Relaxed structures: Pm-3m SrZrO3(110) on P2/c MgWO4(110)

3 cells of SrZrO3(110) on 2 of MgWO4(110), with [1-11] along [1-10]; the film is strained by +2.1% and −3.2% in the plane and +0.4% along its normal. The learned potential PET-MAD placed the film on the substrate, for up to three pairs of terminations. DFT then relaxed up to 6 Å on each side of the interface, with the rest of the substrate held and the rest of the film rigid, and the same atoms of each slab alone.

The interface (24 Mg, 159 O, 21 Sr, 24 W and 21 Zr atoms), relaxed in r2SCAN+rVV10:
249
Lattice="-0.0356 7.3233 0 -9.8153 0 0 0 0 56" pbc="T T F"
O -6.195 5.766 6.891
O -1.287 5.766 6.891
O -5.675 1.623 6.979
O -0.767 1.623 6.979
Mg -5.922 3.64 7.55
Mg -1.015 3.64 7.55
W -6.194 0.046 7.699
W -1.287 0.046 7.699
O -7.866 0.399 8.089
O -2.958 0.399 8.089
O -9.114 4.314 8.19
O -4.206 4.314 8.19
O -6.899 3.335 9.294
O -1.992 3.335 9.294
O -5.393 7.082 9.261
O -0.485 7.082 9.261
W -8.479 4.274 9.835
W -3.571 4.274 9.835
Mg -8.534 0.541 9.958
Mg -3.627 0.541 9.958
O -9.391 2.377 10.127
O -4.483 2.377 10.127
O -7.771 5.898 10.095
O -2.863 5.898 10.095
O -5.141 4.605 10.877
O -0.233 4.605 10.877
O -6.806 1.111 10.962
O -1.898 1.111 10.962
Mg -6.077 6.408 11.125
Mg -1.169 6.408 11.125
W -6.03 2.708 11.182
W -1.123 2.708 11.182
O -7.58 3.671 11.673
O -2.672 3.671 11.673
O -9.251 0.013 11.846
O -4.343 0.013 11.846
O -5.31 2.607 12.819
O -0.402 2.607 12.819
O -6.983 6.281 12.955
O -2.075 6.281 12.955
Mg -8.517 3.538 13.512
Mg -3.61 3.538 13.512
W -8.535 7.255 13.466
W -3.627 7.255 13.466
O -7.763 1.552 13.688
O -2.856 1.552 13.688
O -9.437 5.346 13.726
O -4.529 5.346 13.726
O -5.144 0.247 14.52
O -0.236 0.247 14.52
O -6.817 4.041 14.557
O -1.909 4.041 14.557
Mg -6.063 2.055 14.734
Mg -1.156 2.055 14.734
W -6.081 5.661 14.78
W -1.173 5.661 14.78
O -7.633 6.636 15.29
O -2.726 6.636 15.29
O -9.271 2.985 15.427
O -4.363 2.985 15.427
O -5.345 5.57 16.413
O -0.437 5.57 16.413
O -6.983 1.92 16.55
O -2.075 1.92 16.55
W -8.535 2.894 17.06
W -3.627 2.894 17.06
Mg -8.553 6.501 17.106
Mg -3.645 6.501 17.106
O -9.437 0.985 17.32
O -4.529 0.985 17.32
O -7.799 4.515 17.282
O -2.891 4.515 17.282
O -5.18 3.209 18.114
O -0.272 3.209 18.114
O -6.853 7.003 18.152
O -1.945 7.003 18.152
Mg -6.099 5.017 18.328
Mg -1.191 5.017 18.328
W -6.081 1.3 18.374
W -1.173 1.3 18.374
O -7.633 2.275 18.884
O -2.726 2.275 18.884
O -9.306 5.948 19.021
O -4.399 5.948 19.021
O -5.345 1.209 20.007
O -0.437 1.209 20.007
O -7.018 4.882 20.144
O -2.111 4.882 20.144
Mg -8.553 2.14 20.7
Mg -3.645 2.14 20.7
W -8.571 5.857 20.655
W -3.663 5.857 20.655
O -7.799 0.154 20.877
O -2.891 0.154 20.877
O -9.472 3.948 20.914
O -4.564 3.948 20.914
O -6.853 2.642 21.746
O -1.945 2.642 21.746
O -5.215 6.172 21.709
O -0.308 6.172 21.709
Mg -6.099 0.657 21.923
Mg -1.191 0.657 21.923
W -6.117 4.263 21.968
W -1.209 4.263 21.968
O -7.669 5.237 22.479
O -2.761 5.237 22.479
O -9.306 1.587 22.616
O -4.399 1.587 22.616
O -5.385 4.173 23.605
O -0.479 4.159 23.594
O -7.032 0.507 23.724
O -2.118 0.535 23.754
W -8.585 1.463 24.242
W -3.659 1.472 24.241
Mg -8.59 5.097 24.287
Mg -3.672 5.087 24.312
O -7.826 3.07 24.526
O -2.948 3.102 24.513
O -9.504 6.913 24.535
O -4.577 6.893 24.508
O -5.204 1.794 25.319
O -0.321 1.794 25.323
O -6.895 5.585 25.344
O -1.995 5.626 25.319
Mg -1.275 3.638 25.527
Mg -6.098 3.623 25.566
W -6.132 7.197 25.552
W -1.238 7.213 25.65
O -2.746 0.833 26.141
O -7.638 0.867 26.062
O -9.37 4.536 26.138
O -4.43 4.52 26.355
O -0.471 6.997 27.24
O -5.498 7.107 27.187
O -6.96 3.707 27.483
O -1.892 3.908 27.467
W -8.711 3.841 27.644
Mg -8.518 0.481 27.73
O -9.308 2.232 27.949
W -3.591 4.228 27.915
Mg -3.797 0.514 27.95
O -3.938 2.458 28.239
O -3.075 6.065 28.552
O -9.149 4.701 29.166
O -7.929 7.219 29.416
O -4.687 4.432 29.546
O -1.354 1.699 29.928
O -4.867 0.269 30.12
Sr -0.484 6.745 30.236
Zr -0.356 3.19 30.622
Zr -3.658 5.934 30.634
Zr -6.782 0.941 30.694
Sr -3.559 2.326 30.775
O -8.225 2.452 30.786
Sr -6.933 4.641 30.772
O -2.036 4.584 30.764
O -5.799 2.413 31.894
O -9.298 5.024 31.914
O -2.674 7.236 31.956
O -4.621 5.113 32.203
O -7.146 7.076 32.214
O -0.792 2.575 32.464
Zr -1.823 1.074 33.51
O -3.44 2.411 33.463
Zr -5.179 3.536 33.533
Sr -1.814 4.633 33.51
Zr -8.459 5.942 33.505
O -6.964 4.517 33.596
O -0.173 7.293 33.619
Sr -8.44 2.305 33.681
Sr -5.128 7.136 33.737
O -5.961 2.31 35.009
O -1.054 2.31 35.009
O -9.245 4.751 35.009
O -4.337 4.751 35.009
O -7.621 7.192 35.009
O -2.713 7.192 35.009
Zr -6.773 1.09 36.478
O -8.415 2.31 36.478
Sr -3.507 2.31 36.478
Zr -0.242 3.531 36.478
Sr -6.791 4.751 36.478
O -1.883 4.751 36.478
Zr -3.525 5.972 36.478
O -5.167 7.192 36.478
Sr -0.259 7.192 36.478
O -5.961 2.31 37.947
O -1.054 2.31 37.947
O -9.245 4.751 37.947
O -4.337 4.751 37.947
O -7.621 7.192 37.947
O -2.713 7.192 37.947
Zr -1.866 1.09 39.416
Sr -8.415 2.31 39.416
O -3.507 2.31 39.416
Zr -5.149 3.531 39.416
O -6.791 4.751 39.416
Sr -1.883 4.751 39.416
Zr -8.433 5.972 39.416
Sr -5.167 7.192 39.416
O -0.259 7.192 39.416
O -5.961 2.31 40.885
O -1.054 2.31 40.885
O -9.245 4.751 40.885
O -4.337 4.751 40.885
O -7.621 7.192 40.885
O -2.713 7.192 40.885
Zr -6.773 1.09 42.354
O -8.415 2.31 42.354
Sr -3.507 2.31 42.354
Zr -0.242 3.531 42.354
Sr -6.791 4.751 42.354
O -1.883 4.751 42.354
Zr -3.525 5.972 42.354
O -5.167 7.192 42.354
Sr -0.259 7.192 42.354
O -5.961 2.31 43.823
O -1.054 2.31 43.823
O -9.245 4.751 43.823
O -4.337 4.751 43.823
O -7.621 7.192 43.823
O -2.713 7.192 43.823
Sr -8.449 2.136 45.143
Sr -1.917 4.577 45.143
Sr -5.201 7.018 45.143
Zr -1.891 1.058 45.343
O -3.449 2.403 45.313
Zr -5.174 3.499 45.343
O -6.732 4.844 45.313
Zr -8.458 5.94 45.343
O -0.201 7.286 45.313
O -7.359 0.154 46.45
O -0.828 2.595 46.45
O -4.111 5.036 46.45
O -2.58 0.106 46.992
O -5.864 2.547 46.992
O -9.147 4.988 46.992
Zr -6.898 0.894 48.215
Sr -3.62 2.204 48.234
Zr -0.367 3.336 48.215
Sr -6.904 4.645 48.234
Zr -3.65 5.777 48.215
Sr -0.372 7.086 48.234
O -4.992 0.085 48.467
O -8.276 2.526 48.467
O -1.744 4.967 48.467
O -1.349 1.946 49.108
O -4.632 4.387 49.108
O -7.916 6.828 49.108

The strained slab of Pm-3m SrZrO3(110) alone (63 O, 21 Sr and 21 Zr atoms), relaxed in r2SCAN+rVV10:
105
Lattice="-0.0356 7.3233 0 -9.8153 0 0 0 0 33.6" pbc="T T F"
O -1.365 1.95 7.113
O -4.648 4.391 7.113
O -7.932 6.833 7.113
O -5.007 0.085 7.751
O -8.291 2.526 7.751
O -1.759 4.968 7.751
Zr -6.913 0.898 8.002
Sr -3.64 2.202 7.974
Zr -0.381 3.339 8.002
Sr -6.924 4.644 7.974
Zr -3.665 5.78 8.002
Sr -0.392 7.085 7.974
O -2.601 0.095 9.231
O -5.884 2.536 9.231
O -9.168 4.977 9.231
O -7.377 0.149 9.764
O -0.845 2.59 9.764
O -4.129 5.031 9.764
Zr -1.906 1.063 10.876
O -3.464 2.406 10.899
Zr -5.189 3.504 10.876
O -6.748 4.847 10.899
Zr -8.473 5.945 10.876
O -0.216 7.288 10.899
Sr -8.464 2.15 11.065
Sr -1.933 4.591 11.065
Sr -5.216 7.032 11.065
O -5.974 2.314 12.393
O -1.067 2.314 12.393
O -9.258 4.755 12.393
O -4.35 4.755 12.393
O -7.634 7.196 12.393
O -2.726 7.196 12.393
Zr -6.786 1.093 13.862
O -8.428 2.314 13.862
Sr -3.52 2.314 13.862
Zr -0.255 3.534 13.862
Sr -6.804 4.755 13.862
O -1.896 4.755 13.862
Zr -3.538 5.976 13.862
O -5.18 7.196 13.862
Sr -0.272 7.196 13.862
O -5.974 2.314 15.331
O -1.067 2.314 15.331
O -9.258 4.755 15.331
O -4.35 4.755 15.331
O -7.634 7.196 15.331
O -2.726 7.196 15.331
Zr -1.879 1.093 16.8
Sr -8.428 2.314 16.8
O -3.52 2.314 16.8
Zr -5.162 3.534 16.8
O -6.804 4.755 16.8
Sr -1.896 4.755 16.8
Zr -8.446 5.976 16.8
Sr -5.18 7.196 16.8
O -0.272 7.196 16.8
O -5.974 2.314 18.269
O -1.067 2.314 18.269
O -9.258 4.755 18.269
O -4.35 4.755 18.269
O -7.634 7.196 18.269
O -2.726 7.196 18.269
Zr -6.786 1.093 19.738
O -8.428 2.314 19.738
Sr -3.52 2.314 19.738
Zr -0.255 3.534 19.738
Sr -6.804 4.755 19.738
O -1.896 4.755 19.738
Zr -3.538 5.976 19.738
O -5.18 7.196 19.738
Sr -0.272 7.196 19.738
O -5.974 2.314 21.207
O -1.067 2.314 21.207
O -9.258 4.755 21.207
O -4.35 4.755 21.207
O -7.634 7.196 21.207
O -2.726 7.196 21.207
Sr -8.462 2.14 22.527
Sr -1.93 4.581 22.527
Sr -5.214 7.022 22.527
Zr -1.904 1.061 22.727
O -3.462 2.407 22.697
Zr -5.187 3.503 22.727
O -6.745 4.848 22.697
Zr -8.471 5.944 22.727
O -0.214 7.289 22.697
O -7.372 0.157 23.834
O -0.841 2.598 23.834
O -4.124 5.04 23.834
O -2.593 0.109 24.376
O -5.877 2.55 24.376
O -9.16 4.991 24.376
Zr -6.911 0.898 25.599
Sr -3.633 2.207 25.618
Zr -0.38 3.339 25.599
Sr -6.917 4.648 25.618
Zr -3.663 5.78 25.599
Sr -0.385 7.089 25.618
O -5.005 0.088 25.851
O -8.289 2.53 25.851
O -1.757 4.971 25.851
O -1.362 1.949 26.492
O -4.645 4.391 26.492
O -7.929 6.832 26.492

The interface (24 Mg, 159 O, 21 Sr, 24 W and 21 Zr atoms), relaxed in r2SCAN+rVV10:
249
Lattice="-0.0356 7.3233 0 -9.8153 0 0 0 0 56" pbc="T T F"
O -9.12 4.562 6.73
O -4.212 4.562 6.73
O -6.928 3.343 7.968
O -2.021 3.343 7.968
W -8.438 4.323 8.263
W -3.53 4.323 8.263
O -7.752 6.041 8.619
O -2.844 6.041 8.619
O -9.291 2.422 8.671
O -4.383 2.422 8.671
Mg -8.338 0.68 8.829
Mg -3.431 0.68 8.829
O -5.103 4.629 9.447
O -0.196 4.629 9.447
O -6.551 1.077 9.483
O -1.643 1.077 9.483
W -5.972 2.811 9.764
W -1.065 2.811 9.764
Mg -6.131 6.301 9.857
Mg -1.224 6.301 9.857
O -7.484 3.688 10.37
O -2.576 3.688 10.37
O -9.265 7.303 10.483
O -4.357 7.303 10.483
O -5.254 2.617 11.412
O -0.347 2.617 11.412
O -6.997 6.275 11.631
O -2.089 6.275 11.631
Mg -8.494 3.545 12.112
Mg -3.587 3.545 12.112
W -8.544 7.258 12.134
W -3.636 7.258 12.134
O -7.75 1.538 12.32
O -2.843 1.538 12.32
O -9.45 5.347 12.376
O -4.543 5.347 12.376
O -5.144 0.247 13.171
O -0.236 0.247 13.171
O -6.817 4.041 13.208
O -1.909 4.041 13.208
Mg -6.063 2.055 13.385
Mg -1.156 2.055 13.385
W -6.081 5.661 13.431
W -1.173 5.661 13.431
O -7.633 6.636 13.941
O -2.726 6.636 13.941
O -9.271 2.985 14.078
O -4.363 2.985 14.078
O -5.345 5.57 15.064
O -0.437 5.57 15.064
O -6.983 1.92 15.201
O -2.075 1.92 15.201
W -8.535 2.894 15.711
W -3.627 2.894 15.711
Mg -8.553 6.501 15.757
Mg -3.645 6.501 15.757
O -7.799 4.515 15.933
O -2.891 4.515 15.933
O -9.437 0.985 15.971
O -4.529 0.985 15.971
O -5.18 3.209 16.765
O -0.272 3.209 16.765
O -6.853 7.003 16.803
O -1.945 7.003 16.803
W -6.081 1.3 17.025
W -1.173 1.3 17.025
Mg -6.099 5.017 16.979
Mg -1.191 5.017 16.979
O -7.633 2.275 17.535
O -2.726 2.275 17.535
O -9.306 5.948 17.672
O -4.399 5.948 17.672
O -5.345 1.209 18.658
O -0.437 1.209 18.658
O -7.018 4.882 18.795
O -2.111 4.882 18.795
W -8.571 5.857 19.305
W -3.663 5.857 19.305
Mg -8.553 2.14 19.351
Mg -3.645 2.14 19.351
O -7.799 0.154 19.528
O -2.891 0.154 19.528
O -9.472 3.948 19.565
O -4.564 3.948 19.565
O -6.853 2.642 20.397
O -1.945 2.642 20.397
O -5.215 6.172 20.36
O -0.308 6.172 20.36
Mg -6.099 0.657 20.574
Mg -1.191 0.657 20.574
W -6.117 4.263 20.619
W -1.209 4.263 20.619
O -7.669 5.237 21.13
O -2.761 5.237 21.13
O -9.306 1.587 21.267
O -4.399 1.587 21.267
O -5.381 4.172 22.252
O -0.473 4.172 22.252
O -7.018 0.521 22.389
O -2.111 0.521 22.389
W -8.571 1.496 22.9
W -3.663 1.496 22.9
Mg -8.588 5.102 22.945
Mg -3.681 5.102 22.945
O -7.835 3.117 23.122
O -2.927 3.117 23.122
O -9.508 6.91 23.16
O -4.6 6.91 23.16
O -5.208 1.809 23.957
O -0.294 1.812 23.971
O -6.888 5.618 24.012
O -1.98 5.619 24.026
Mg -6.147 3.615 24.199
Mg -1.245 3.618 24.212
W -6.146 7.228 24.215
W -1.23 7.227 24.224
O -7.671 0.871 24.706
O -2.744 0.898 24.698
O -4.446 4.557 24.847
O -9.353 4.547 24.878
O -7.182 3.458 25.944
O -5.42 7.176 25.862
O -0.573 7.199 25.9
O -2.274 3.447 26.004
Mg -3.652 0.873 26.43
Mg -8.619 0.826 26.476
W -3.815 4.545 26.541
W -8.688 4.473 26.557
O -4.693 2.548 26.76
O -8.018 6.131 26.802
O -3.106 6.193 26.786
O -9.622 2.523 26.897
O -5.405 4.779 27.442
O -0.515 4.779 27.401
O -6.958 1.201 27.522
Mg -6.241 6.601 27.706
O -2.102 1.252 27.826
W -6.281 2.841 27.773
W -1.428 2.957 27.805
Mg -1.376 6.583 27.833
O -7.747 3.902 28.296
O -3.013 3.959 28.256
O -5.619 2.72 29.414
O -0.309 6.448 29.427
O -1.043 3.241 29.517
O -5.583 6.684 29.502
O -8.52 1.406 29.834
O -2.788 6.376 30.559
Sr -0.969 1.148 30.831
Sr -4.206 4.211 30.85
Zr -0.939 5.166 30.821
Sr -7.743 6.481 30.786
Zr -4.463 0.249 30.959
Zr -7.616 2.627 30.985
O -9.02 4.23 31.228
O -6.185 1.202 31.585
O -3.337 1.815 31.756
O -6.426 4.264 31.865
O -0.363 6.53 32.225
O -1.969 4.181 32.384
O -4.729 6.371 32.52
O -8.584 1.874 32.596
Zr -2.763 2.691 33.648
O -7.667 6.355 33.626
Zr -5.996 5.105 33.676
Zr -9.28 0.293 33.754
O -1.246 1.342 33.815
Sr -9.353 3.965 33.781
O -4.496 3.712 33.878
Sr -2.653 6.291 33.879
Sr -6.035 1.419 33.97
O -8.482 1.455 35.196
O -3.574 1.455 35.196
O -6.858 3.896 35.196
O -1.95 3.896 35.196
O -5.234 6.337 35.196
O -0.326 6.337 35.196
Zr -4.386 0.234 36.665
O -6.028 1.455 36.665
Sr -1.12 1.455 36.665
Zr -7.67 2.676 36.665
O -9.312 3.896 36.665
Sr -4.404 3.896 36.665
Zr -1.138 5.117 36.665
Sr -7.688 6.337 36.665
O -2.78 6.337 36.665
O -8.482 1.455 38.134
O -3.574 1.455 38.134
O -6.858 3.896 38.134
O -1.95 3.896 38.134
O -5.234 6.337 38.134
O -0.326 6.337 38.134
Zr -9.294 0.234 39.603
Sr -6.028 1.455 39.603
O -1.12 1.455 39.603
Zr -2.762 2.676 39.603
Sr -9.312 3.896 39.603
O -4.404 3.896 39.603
Zr -6.046 5.117 39.603
O -7.688 6.337 39.603
Sr -2.78 6.337 39.603
O -8.482 1.455 41.072
O -3.574 1.455 41.072
O -6.858 3.896 41.072
O -1.95 3.896 41.072
O -5.234 6.337 41.072
O -0.326 6.337 41.072
Zr -4.386 0.234 42.541
O -6.028 1.455 42.541
Sr -1.12 1.455 42.541
Zr -7.67 2.676 42.541
O -9.312 3.896 42.541
Sr -4.404 3.896 42.541
Zr -1.138 5.117 42.541
Sr -7.688 6.337 42.541
O -2.78 6.337 42.541
O -8.482 1.455 44.009
O -3.574 1.455 44.009
O -6.858 3.896 44.009
O -1.95 3.896 44.009
O -5.234 6.337 44.009
O -0.326 6.337 44.009
Sr -6.062 1.281 45.33
Sr -9.345 3.722 45.33
Sr -2.814 6.163 45.33
Zr -9.319 0.203 45.529
O -1.061 1.548 45.5
Zr -2.787 2.644 45.529
O -4.345 3.989 45.5
Zr -6.071 5.085 45.529
O -7.629 6.43 45.5
O -8.256 1.74 46.637
O -1.724 4.181 46.637
O -5.008 6.622 46.637
O -3.477 1.691 47.178
O -6.76 4.133 47.178
O -0.229 6.574 47.178
Zr -4.511 0.039 48.401
Sr -1.233 1.348 48.421
Zr -7.795 2.48 48.401
Sr -4.517 3.789 48.421
Zr -1.263 4.921 48.401
Sr -7.8 6.23 48.421
O -5.889 1.671 48.654
O -9.172 4.112 48.654
O -2.641 6.553 48.654
O -8.777 1.091 49.295
O -2.245 3.532 49.295
O -5.529 5.973 49.295
